Relaxed structures from a DFT study of interstitial H near the interface of amorphous Al2O3 on amorphous InGa3Zn2O8

They can include metastable forms and reference structures, such as a clean host or a free molecule. Learned potentials proposed many of the starting structures, and made any amorphous part.

A periodic cell (Al52Ga30HIn10O158Zn20, charge +1), relaxed in r2SCAN:
271
Lattice="11 0 0 0 11 0 0 0 25.3497" pbc="T T T"
Ga 8.342 3.702 0.06
H 8.605 6.132 0.22
O 7.876 9.35 0.227
O 0.288 10.007 0.276
In 2.446 3.908 0.351
Zn 7.453 0.246 0.683
Zn 3.596 0.786 0.68
O 9.044 5.429 0.723
Ga 5.556 5.141 0.93
O 6.002 7.063 0.933
Ga 9.582 9.128 1.007
O 3.705 5.486 1.098
Ga 3.238 7.303 1.054
O 5.725 3.14 1.158
In 10.978 6.255 1.332
O 1.45 7.832 1.272
O 0.261 1.097 1.72
O 2.934 2.376 1.676
O 8.81 3.068 1.713
O 3.317 10.191 1.706
Zn 10.767 2.975 1.756
Zn 1.451 10.013 1.856
O 6.235 0.374 2.183
O 8.95 10.577 2.161
O 0.611 4.557 2.439
O 9.882 7.8 2.429
Ga 6.001 2.115 2.621
O 4.031 7.843 2.656
O 6.088 5.323 2.797
Ga 5.764 7.199 2.942
Ga 10.251 0.44 3.158
Zn 8.167 4.122 3.181
O 7.277 8.113 3.298
Ga 3.859 9.931 3.429
Ga 2.795 2.097 3.459
O 0.429 9.963 3.582
In 7.239 10.133 3.552
O 7.23 2.523 3.943
O 4.625 2.562 3.868
O 1.12 6.797 3.923
Ga 10.973 8.192 3.911
Zn 4.795 4.607 3.973
O 2.836 0.413 4.081
Ga 1.267 4.875 4.133
Zn 8.581 7.049 4.083
O 10.043 1.875 4.289
Zn 3.017 7.139 4.301
O 5.378 9.934 4.449
O 1.716 2.984 4.603
O 8.634 5.268 4.583
O 3.119 5.181 4.705
O 5.071 7.245 5.007
O 2.945 8.979 4.952
O 8.665 10.756 4.951
Ga 8.344 1.631 5.166
Zn 1.646 10.454 5.161
O 9.884 7.971 5.412
Ga 5.468 2.462 5.569
O 5.877 4.264 5.693
Zn 10.751 2.918 5.826
O 0.531 4.735 5.872
Ga 4.611 8.879 5.917
O 6.686 1.206 6.118
Zn 4.802 5.956 6.363
O 8.813 2.865 6.53
In 7.752 4.887 6.505
In 2.454 3.866 6.555
Zn 10.736 6.336 6.637
O 4.032 2.419 6.748
In 9.16 9.617 6.677
O 0.529 10.259 6.662
O 4.518 10.469 6.982
O 7.109 9.205 7.187
Ga 6.296 10.835 7.318
O 1.377 7.063 7.406
O 0.962 2.444 7.455
O 9.202 5.833 7.587
O 6.274 6.117 7.632
O 3.68 5.115 7.734
Zn 1.466 0.562 7.813
O 4.198 8.08 7.753
Ga 0.887 8.733 7.774
O 8.939 0.236 8.123
O 10.123 8.731 8.377
Ga 4.463 1.927 8.46
In 8.054 2.162 8.461
O 6.136 1.14 8.697
Zn 2.913 6.727 8.69
Ga 3.856 9.817 8.66
O 7.128 4.023 8.768
In 6.181 7.876 8.784
O 3.161 0.764 8.927
Ga 5.401 4.868 8.868
O 2.008 9.61 8.873
Ga 0.37 2.756 9.219
Zn 8.835 5.096 9.314
O 9.631 3.215 9.535
O 4.544 3.314 9.667
O 5.453 9.697 9.653
O 0.267 0.903 9.751
O 1.638 3.97 9.801
Ga 9.608 10.963 9.846
Ga 9.503 7.889 9.871
O 4.854 6.314 9.953
O 7.773 7.348 9.991
Zn 1.943 0.101 10.408
O 10.049 6.238 10.447
Zn 6.279 0.225 10.567
O 8.195 1.004 10.581
O 2.089 6.977 10.572
Ga 3.107 3.358 10.815
O 9.841 9.458 10.95
In 0.79 5.425 11.163
O 3 9.819 11.324
O 2.469 1.788 11.555
In 9.141 2.578 11.678
Zn 7.884 6.324 11.736
Ga 4.471 6.365 11.762
Ga 2.211 8.301 11.886
O 10.992 3.538 11.972
O 3.526 4.694 12.034
O 5.314 1.023 12.056
O 8.193 4.446 12.121
O 6.106 6.887 12.416
Zn 3.689 0.151 12.557
O 10.302 1.086 12.822
Ga 1.085 1.569 12.819
Ga 9.875 9.097 12.816
O 3.504 7.465 12.96
O 8.519 7.842 12.959
O 0.651 8.331 12.991
O 0.651 5.642 13.279
Ga 6.18 1.864 13.403
O 1.966 0.071 13.508
Ga 6.756 8.237 13.537
O 8.028 2.114 13.625
O 5.98 3.676 13.659
Al 0.066 4.059 13.691
Zn 4.098 4.138 13.764
Al 7.817 4.09 13.822
O 6.57 10.032 13.77
O 1.29 2.859 14.082
Al 0.722 7.057 14.267
O 9.723 10.023 14.403
Ga 9.449 0.941 14.584
O 9.55 4.038 14.588
O 7.505 5.598 14.79
Al 3.757 7.494 14.806
O 4.22 5.701 15.014
O 5.524 1.357 15.111
O 5.785 7.611 15.086
O 3.374 9.297 15.073
Al 2.003 10.466 15.143
O 2.107 6.792 15.266
O 10.347 7.273 15.311
Al 6.49 10.841 15.306
O 3.304 3.428 15.504
Al 5.89 5.782 15.628
Al 8.793 6.479 15.726
O 8.088 0.352 15.912
O 10.553 1.902 15.89
Al 1.464 2.507 15.853
Al 2.567 5.129 15.887
Al 9.961 8.988 15.898
O 2.299 0.947 16.041
O 0.864 4.279 16.133
O 8.291 8.21 16.078
O 0.679 9.647 16.05
Al 4.81 2.693 16.161
Al 9.879 3.576 16.4
O 5.853 4.115 16.484
O 5.761 9.809 16.511
Al 6.613 8.213 16.724
Al 4.092 9.364 16.711
O 8.161 2.86 16.938
O 9.046 5.181 16.936
O 4.116 7.655 17.005
O 6.741 6.368 17.18
Al 7.384 4.403 17.361
Al 8.057 1.203 17.475
O 4.364 1.921 17.644
O 2.707 5.318 17.627
O 2.936 10.177 17.642
O 1.611 2.522 17.812
Al 1.173 9.599 17.79
Al 2.734 1.002 17.916
Al 1.265 4.342 18.247
Al 2.964 6.99 18.159
O 10.277 9.096 18.171
O 6.619 0.619 18.335
O 10.366 3.453 18.251
O 1.482 7.938 18.259
O 6.943 8.549 18.445
O 9.437 0.802 18.51
O 0.975 0.191 18.613
Al 0.004 1.798 18.584
O 0.2 5.715 18.645
Al 7.338 6.849 18.92
Al 9.55 5.041 19.006
Al 10.837 7.424 19.004
O 7.596 4.733 19.093
O 9.072 6.844 19.127
Al 5.185 1.538 19.184
Al 6.468 10.062 19.358
Al 9.536 10.235 19.378
O 3.471 0.903 19.665
O 4.843 9.326 19.699
O 3.576 6.817 19.784
O 1.993 4.237 20.025
O 5.982 2.901 20.116
O 6.062 6.439 20.081
O 0.551 1.884 20.297
O 8.026 10.043 20.253
Al 1.089 0.131 20.496
Al 6.209 4.695 20.483
O 5.762 0.435 20.619
O 2.208 9.709 20.624
O 0.256 7.47 20.736
Al 5.003 7.809 20.675
Al 3.882 10.458 20.695
O 9.83 4.711 20.777
Al 3.033 5.487 20.777
O 10.526 10.327 20.803
Al 1.435 3.04 21.224
Al 6.564 1.789 21.445
O 4.474 4.647 21.412
Al 0.195 5.782 21.593
Al 1.828 8.125 21.571
O 6.347 8.482 21.72
O 8.269 2.198 21.878
O 1.949 6.255 21.917
O 3.705 8.159 21.947
Al 7.695 9.502 21.911
Al 8.825 3.95 22.019
O 7.25 4.826 21.998
O 2.825 2.41 22.182
O 1.129 0.366 22.297
O 0.644 4.027 22.407
O 4.009 10.889 22.531
Al 4.207 3.399 22.64
Al 10.732 10.176 22.608
O 9.207 9.03 22.725
O 5.699 2.454 22.838
O 7.168 0.007 22.898
Al 2.588 0.841 23.049
O 10.22 6.032 23.056
O 0.895 8.815 23.081
Al 8.486 1.259 23.415
Al 6.694 5.723 23.432
Al 9.453 7.488 23.577
Al 4.28 7.879 23.555
Al 5.455 10.717 23.576
O 5.157 6.406 23.663
O 10.025 0.494 23.84
O 9.275 3.704 23.757
Al 10.985 4.301 24.002
O 7.775 7.022 24.057
O 5.455 9.08 24.259
O 4.069 3.473 24.398
O 2.126 0.771 24.717
Al 5.721 2.585 24.733
O 2.932 8.016 24.693
O 6.692 4.486 24.77
Al 1.104 8.463 24.842
O 5.197 0.842 24.91
O 7.612 1.882 24.851
O 0.391 2.808 25.096
O 1.008 5.309 25.068
O 10.318 7.797 25.097
Al 6.72 8.117 25.07
Al 0.387 0.928 25.192

A periodic cell (Al52Ga30HIn10O158Zn20, charge -1), relaxed in r2SCAN:
271
Lattice="11 0 0 0 11 0 0 0 25.3497" pbc="T T T"
Ga 8.274 3.747 0.144
O 7.863 9.363 0.173
O 0.271 9.897 0.235
In 2.493 3.893 0.428
H 8.558 6.199 0.353
Zn 7.524 0.286 0.701
Zn 3.598 0.671 0.679
O 5.585 7.172 0.678
Ga 9.579 9.093 0.917
Ga 5.514 5.218 0.966
O 8.828 5.534 1.011
Ga 3.455 7.364 0.979
O 3.659 5.473 1.123
O 5.782 3.18 1.178
O 1.536 7.778 1.177
In 0.109 6.226 1.361
O 9.01 2.945 1.595
O 0.325 0.94 1.745
O 2.972 2.28 1.661
Zn 10.946 2.823 1.693
O 3.3 10.066 1.673
Zn 1.425 9.793 1.888
O 8.964 10.55 2.093
O 6.236 0.339 2.153
O 0.769 4.43 2.32
O 9.842 7.763 2.312
Ga 6.014 2.086 2.612
O 5.999 5.507 2.785
O 3.928 7.806 2.761
Zn 8.297 6.439 2.903
O 7.221 8.024 3.006
Ga 10.238 0.358 3.193
Ga 5.61 7.284 3.342
Zn 8.758 3.596 3.363
Ga 3.837 9.829 3.414
Ga 2.816 2.004 3.457
In 7.266 10.031 3.484
O 0.364 9.821 3.585
O 0.928 6.691 3.737
O 7.281 2.422 3.9
O 4.635 2.526 3.855
Zn 4.778 4.571 3.927
Ga 10.711 8.067 3.961
O 2.834 0.309 4.065
Ga 1.267 4.776 4.082
O 9.98 1.93 4.224
O 8.738 5.228 4.3
Zn 2.766 7.121 4.293
O 5.398 9.737 4.372
O 1.748 2.933 4.578
O 3.09 5.219 4.65
O 8.736 10.697 4.861
O 2.942 8.886 5.014
Zn 1.605 10.332 5.133
Ga 8.29 1.518 5.215
O 5.181 7.203 5.16
Ga 5.454 2.422 5.579
O 5.894 4.231 5.609
O 10.034 7.974 5.63
O 0.508 4.712 5.808
Zn 10.677 2.917 5.887
Ga 4.614 8.835 5.969
O 6.626 1.085 6.051
In 7.807 4.986 6.233
Zn 4.809 5.841 6.413
O 8.722 2.869 6.488
In 2.42 3.865 6.564
Zn 10.753 6.323 6.631
O 4.007 2.402 6.734
In 9.139 9.574 6.687
O 0.583 10.275 6.713
O 4.533 10.433 6.985
O 7.095 9.141 7.174
O 0.923 2.471 7.442
Ga 6.321 10.793 7.388
O 9.201 5.72 7.511
O 1.345 7.039 7.501
O 6.332 5.983 7.638
Zn 1.507 0.618 7.736
O 3.659 5.078 7.755
O 4.234 8.027 7.761
Ga 0.87 8.737 7.812
O 8.827 0.255 8.058
Ga 4.423 1.898 8.451
In 8.026 2.227 8.491
O 10.12 8.878 8.507
O 6.115 1.161 8.681
Zn 2.924 6.709 8.698
Ga 3.866 9.764 8.666
In 6.21 7.805 8.761
O 3.126 0.706 8.893
Ga 5.458 4.811 8.952
O 2.057 9.445 8.976
Ga 0.362 2.733 9.229
O 7.133 4.001 9.157
Zn 8.789 5.14 9.286
O 9.641 3.223 9.541
O 5.499 9.685 9.617
O 0.243 0.861 9.716
O 4.507 3.27 9.67
O 1.635 3.951 9.804
Ga 9.583 10.903 9.762
O 4.88 6.299 9.941
Ga 9.526 7.897 9.947
O 7.811 7.264 9.98
Zn 1.89 0.012 10.36
O 10.146 6.237 10.36
Zn 6.296 0.227 10.558
O 8.198 0.979 10.562
O 2.267 6.918 10.699
Ga 3.09 3.334 10.821
O 9.79 9.465 11.02
In 0.825 5.415 11.161
O 3.006 9.837 11.367
O 2.446 1.759 11.543
In 9.117 2.582 11.64
Zn 7.776 6.293 11.737
Ga 4.34 6.41 11.714
Ga 2.204 8.336 11.942
O 5.317 1.047 12.048
O 10.996 3.513 11.974
O 3.5 4.681 12.041
O 8.23 4.469 12.171
O 6.018 6.915 12.392
Zn 3.657 0.228 12.527
O 10.273 1.1 12.849
Ga 1.053 1.582 12.798
Ga 9.829 9.088 12.858
O 3.479 7.492 13.028
O 8.477 7.814 12.992
O 0.629 8.334 13.02
O 0.643 5.639 13.293
Ga 6.176 1.881 13.396
O 1.943 0.096 13.518
Ga 6.705 8.24 13.512
O 8.018 2.129 13.647
O 5.981 3.691 13.684
Al 0.052 4.054 13.675
Al 7.825 4.083 13.844
Zn 4.107 4.164 13.755
O 6.563 10.036 13.771
O 1.274 2.858 14.089
Al 0.722 7.053 14.281
O 9.711 10.02 14.445
Ga 9.447 0.945 14.588
O 9.559 4.043 14.611
O 7.503 5.597 14.806
Al 3.747 7.51 14.841
O 4.211 5.71 15.036
O 5.517 1.367 15.113
O 5.779 7.617 15.095
O 3.373 9.318 15.105
Al 2.01 10.489 15.137
O 2.097 6.797 15.301
O 10.354 7.283 15.337
Al 6.484 10.852 15.299
O 3.304 3.433 15.503
Al 5.885 5.792 15.625
Al 8.793 6.496 15.717
Al 1.473 2.515 15.849
O 8.076 0.372 15.911
O 10.557 1.903 15.919
Al 2.575 5.131 15.892
Al 9.972 8.997 15.943
O 0.698 9.669 16.049
O 2.317 0.961 16.054
O 8.295 8.213 16.099
Al 4.812 2.703 16.157
O 0.882 4.284 16.155
Al 9.877 3.581 16.397
O 5.845 4.128 16.488
O 5.766 9.82 16.512
Al 6.615 8.223 16.724
Al 4.098 9.388 16.732
O 8.153 2.882 16.944
O 9.039 5.196 16.937
O 4.109 7.675 17.016
O 6.724 6.38 17.182
Al 7.372 4.427 17.356
Al 8.046 1.222 17.467
O 2.719 5.319 17.636
O 4.382 1.954 17.659
O 2.955 10.21 17.672
O 1.624 2.533 17.821
Al 1.201 9.632 17.777
Al 2.759 1.036 17.923
O 10.263 9.118 18.113
O 10.375 3.469 18.223
Al 1.246 4.357 18.215
Al 2.951 6.996 18.151
O 1.484 7.967 18.233
O 6.614 0.632 18.321
O 9.432 0.822 18.493
O 6.926 8.557 18.451
O 0.96 0.207 18.603
Al 0.001 1.813 18.552
O 0.193 5.752 18.56
Al 9.549 5.068 18.947
Al 7.33 6.854 18.918
Al 10.831 7.446 18.945
O 7.591 4.784 19.081
O 9.071 6.877 19.1
Al 5.215 1.566 19.203
Al 9.537 10.25 19.343
Al 6.464 10.085 19.36
O 3.488 0.941 19.674
O 4.825 9.365 19.668
O 3.544 6.831 19.787
O 1.926 4.271 20.034
O 6.039 2.929 20.112
O 6.043 6.456 20.076
O 8.037 10.072 20.223
O 0.529 1.894 20.276
Al 1.055 0.152 20.483
Al 6.227 4.716 20.497
O 5.816 0.481 20.62
Al 4.994 7.836 20.645
O 2.175 9.744 20.582
O 9.876 4.7 20.67
O 0.275 7.497 20.666
Al 3.849 10.468 20.674
Al 3.007 5.493 20.78
O 10.509 10.323 20.782
Al 1.371 3.063 21.219
O 4.439 4.606 21.357
Al 6.641 1.847 21.46
Al 0.138 5.827 21.524
Al 1.813 8.148 21.523
O 6.341 8.553 21.649
O 1.896 6.254 21.92
O 3.673 8.234 21.878
Al 7.685 9.566 21.884
O 8.322 2.341 21.961
O 7.27 4.884 22.007
Al 8.952 4.212 22.123
O 2.75 2.454 22.222
O 1.093 0.381 22.282
O 0.503 4.002 22.406
O 3.994 10.944 22.474
Al 4.187 3.404 22.633
Al 10.707 10.171 22.592
O 9.17 9.055 22.717
O 5.687 2.474 22.826
O 9.866 6.049 22.75
O 7.184 0.086 22.859
Al 2.559 0.84 23.037
O 0.881 8.807 23.028
Al 8.506 1.325 23.432
Al 6.652 5.76 23.424
O 5.094 6.405 23.377
Al 9.348 7.486 23.536
Al 4.285 7.912 23.466
Al 5.449 10.803 23.513
O 10.011 0.473 23.855
O 9.304 3.792 23.914
Al 0.068 3.993 24.081
O 7.692 7.058 24.114
O 5.443 9.148 24.143
O 4.065 3.488 24.397
O 2.952 8.002 24.606
O 2.151 0.576 24.694
Al 5.703 2.607 24.744
O 6.657 4.559 24.789
Al 1.13 8.391 24.776
O 5.166 0.872 24.881
O 7.584 1.923 24.852
O 0.933 5.184 25.033
O 10.33 7.682 25.005
O 0.528 2.597 25.066
Al 6.633 8.2 25.059
Al 0.431 0.752 25.213

A periodic cell (Al52Ga30HIn10O158Zn20, charge +1), relaxed in r2SCAN:
271
Lattice="11 0 0 0 11 0 0 0 25.3497" pbc="T T T"
Ga 8.282 3.737 0.162
O 7.853 9.351 0.214
O 0.263 9.902 0.27
In 2.514 3.893 0.402
H 8.535 6.197 0.39
Zn 7.463 0.263 0.683
Zn 3.593 0.682 0.672
O 5.617 7.181 0.761
Ga 9.574 9.095 0.935
Ga 5.524 5.221 0.974
Ga 3.446 7.356 0.995
O 3.665 5.469 1.144
O 8.827 5.541 1.051
O 5.787 3.174 1.197
O 1.53 7.776 1.199
In 0.084 6.235 1.336
O 9.011 2.949 1.628
O 2.96 2.298 1.671
Zn 10.957 2.851 1.682
O 3.292 10.105 1.71
O 0.32 0.967 1.751
Zn 1.43 9.78 1.896
O 8.954 10.539 2.135
O 6.239 0.339 2.185
O 9.845 7.758 2.337
O 0.683 4.473 2.376
Ga 6.016 2.086 2.626
O 5.999 5.498 2.809
O 3.913 7.821 2.773
Zn 8.307 6.427 2.945
O 7.238 8.007 3.107
Ga 10.246 0.375 3.172
Ga 5.6 7.285 3.317
Zn 8.729 3.602 3.376
Ga 3.832 9.854 3.441
Ga 2.811 2.018 3.461
In 7.265 10.024 3.497
O 0.358 9.839 3.593
O 0.944 6.719 3.817
O 7.267 2.412 3.94
O 4.633 2.537 3.867
Zn 4.771 4.576 3.936
Ga 10.717 8.085 3.972
O 2.833 0.338 4.101
Ga 1.25 4.806 4.106
O 9.974 1.893 4.26
O 8.723 5.205 4.349
Zn 2.789 7.133 4.332
O 5.396 9.763 4.393
O 1.736 2.945 4.581
O 3.089 5.209 4.676
O 8.686 10.681 4.918
O 2.931 8.917 5.03
O 5.124 7.217 5.147
Zn 1.591 10.358 5.137
Ga 8.288 1.503 5.241
Ga 5.468 2.428 5.577
O 5.896 4.239 5.631
O 10.002 7.978 5.622
O 0.508 4.698 5.84
Zn 10.688 2.904 5.889
Ga 4.601 8.853 5.978
O 6.63 1.11 6.109
In 7.783 4.964 6.283
Zn 4.78 5.865 6.411
O 8.746 2.842 6.514
In 2.424 3.853 6.554
Zn 10.735 6.329 6.62
O 4.026 2.426 6.738
In 9.122 9.565 6.706
O 0.524 10.286 6.68
O 4.519 10.447 6.991
O 7.081 9.157 7.186
O 0.943 2.445 7.446
O 1.364 7.051 7.42
Ga 6.294 10.795 7.423
O 9.196 5.713 7.513
O 6.297 6.023 7.635
O 3.633 5.088 7.748
Zn 1.476 0.562 7.789
O 4.206 8.048 7.79
Ga 0.856 8.729 7.757
O 8.848 0.236 8.101
O 10.118 8.793 8.45
Ga 4.432 1.923 8.457
In 8.04 2.208 8.513
O 6.12 1.183 8.7
Zn 2.88 6.702 8.71
Ga 3.846 9.791 8.678
In 6.181 7.825 8.775
O 3.142 0.739 8.898
Ga 5.44 4.835 8.938
O 2.006 9.557 8.876
O 7.127 4.01 9.025
Ga 0.371 2.743 9.223
Zn 8.78 5.13 9.292
O 9.652 3.227 9.547
O 5.51 9.73 9.585
O 0.25 0.877 9.713
O 4.504 3.303 9.662
O 1.618 3.964 9.814
Ga 9.585 10.949 9.814
Ga 9.511 7.903 9.926
O 4.862 6.305 9.958
O 7.787 7.312 9.97
Zn 1.915 0.057 10.378
O 10.067 6.23 10.399
Zn 6.295 0.253 10.571
O 8.203 1.024 10.57
O 2.096 6.939 10.597
Ga 3.084 3.354 10.823
O 9.806 9.479 10.979
In 0.758 5.4 11.2
O 3.026 9.801 11.284
O 2.452 1.754 11.5
In 9.167 2.607 11.688
Zn 7.865 6.32 11.741
Ga 4.457 6.368 11.764
Ga 2.208 8.299 11.874
O 5.314 1.037 12.049
O 3.536 4.683 12.036
O 0.014 3.538 12.062
O 8.2 4.462 12.124
O 6.097 6.913 12.403
Zn 3.682 0.163 12.516
O 10.293 1.052 12.799
Ga 1.067 1.553 12.769
Ga 9.872 9.122 12.842
O 3.505 7.482 12.957
O 8.522 7.849 12.958
O 0.649 8.346 12.981
O 0.683 5.659 13.299
Ga 6.19 1.875 13.394
O 1.969 0.05 13.468
Ga 6.76 8.253 13.529
O 8.037 2.118 13.614
O 5.993 3.686 13.66
Al 0.169 4.074 13.839
Zn 4.109 4.133 13.762
Al 7.834 4.101 13.819
O 6.586 10.049 13.759
O 1.382 2.79 14.034
Al 0.735 7.086 14.271
O 9.73 10.032 14.434
Ga 9.459 0.947 14.572
O 9.547 4.033 14.58
O 7.515 5.618 14.78
Al 3.77 7.518 14.794
O 4.221 5.718 14.997
O 5.533 1.372 15.106
O 5.787 7.628 15.077
O 3.406 9.32 15.073
Al 2.035 10.484 15.111
O 2.123 6.84 15.273
O 10.365 7.298 15.324
Al 6.5 10.856 15.297
O 3.324 3.445 15.508
Al 5.895 5.803 15.609
Al 8.803 6.506 15.708
Al 1.523 2.519 15.807
Al 2.561 5.154 15.848
O 8.091 0.383 15.902
O 10.576 1.914 15.874
O 0.856 4.309 15.865
Al 9.985 9.01 15.942
O 2.342 0.956 16.03
O 0.722 9.668 16.025
O 8.299 8.227 16.074
Al 4.833 2.712 16.154
Al 9.87 3.583 16.366
O 5.864 4.14 16.468
O 5.78 9.824 16.506
Al 6.626 8.229 16.72
Al 4.113 9.377 16.714
O 8.169 2.891 16.944
O 9.056 5.203 16.922
O 4.126 7.667 17.014
O 6.742 6.388 17.168
Al 7.384 4.441 17.348
Al 8.059 1.229 17.461
O 2.664 5.318 17.597
O 4.4 1.964 17.653
O 2.978 10.211 17.655
O 1.642 2.582 17.758
Al 1.222 9.642 17.754
Al 2.778 1.041 17.9
Al 2.954 6.992 18.137
O 10.275 9.136 18.091
O 10.421 3.49 18.184
O 1.493 7.977 18.226
O 6.629 0.644 18.323
Al 1.287 4.352 18.328
O 6.942 8.566 18.446
O 9.451 0.831 18.481
Al 0.019 1.82 18.518
O 0.995 0.23 18.572
O 0.222 5.751 18.589
Al 9.562 5.079 18.936
Al 7.346 6.862 18.91
Al 10.848 7.459 18.939
O 7.607 4.796 19.075
O 9.091 6.887 19.077
Al 5.227 1.583 19.201
Al 6.476 10.095 19.349
Al 9.54 10.256 19.334
O 3.497 0.959 19.664
O 4.845 9.372 19.682
O 3.554 6.814 19.772
O 6.045 2.946 20.122
O 1.972 4.256 20.065
O 6.064 6.468 20.08
O 0.558 1.912 20.241
O 8.043 10.073 20.227
Al 1.075 0.165 20.464
Al 6.25 4.731 20.503
O 5.819 0.495 20.625
Al 5.005 7.841 20.645
O 2.2 9.759 20.594
O 9.881 4.713 20.666
O 0.278 7.522 20.667
Al 3.874 10.497 20.667
Al 3.029 5.509 20.809
O 10.527 10.333 20.763
Al 1.382 3.048 21.241
O 4.463 4.634 21.398
Al 6.651 1.86 21.462
Al 0.131 5.851 21.513
Al 1.82 8.16 21.523
O 6.339 8.546 21.688
O 1.884 6.255 21.922
O 3.677 8.192 21.886
Al 7.689 9.561 21.887
O 8.333 2.343 21.978
O 7.285 4.889 22.022
Al 8.971 4.212 22.13
O 2.766 2.455 22.243
O 1.091 0.409 22.269
O 0.487 3.982 22.409
O 4.003 10.938 22.484
Al 4.207 3.402 22.642
Al 10.716 10.181 22.576
O 9.181 9.06 22.721
O 5.704 2.469 22.844
O 9.882 6.052 22.762
O 7.194 0.076 22.878
Al 2.562 0.831 23.036
O 0.893 8.828 23.04
Al 8.511 1.316 23.44
Al 6.668 5.757 23.442
O 5.113 6.414 23.485
Al 9.355 7.49 23.541
Al 4.288 7.915 23.48
Al 5.458 10.795 23.52
O 10.024 0.475 23.868
O 9.308 3.808 23.942
Al 0.071 3.997 24.084
O 7.71 7.052 24.142
O 5.438 9.148 24.175
O 4.087 3.482 24.41
O 2.955 8.009 24.631
O 2.148 0.566 24.697
Al 5.721 2.601 24.754
O 6.672 4.558 24.818
Al 1.133 8.406 24.784
O 5.191 0.86 24.908
O 7.598 1.917 24.872
O 10.335 7.687 25.021
O 0.544 2.606 25.079
O 0.945 5.178 25.051
Al 6.628 8.184 25.068
Al 0.428 0.756 25.212
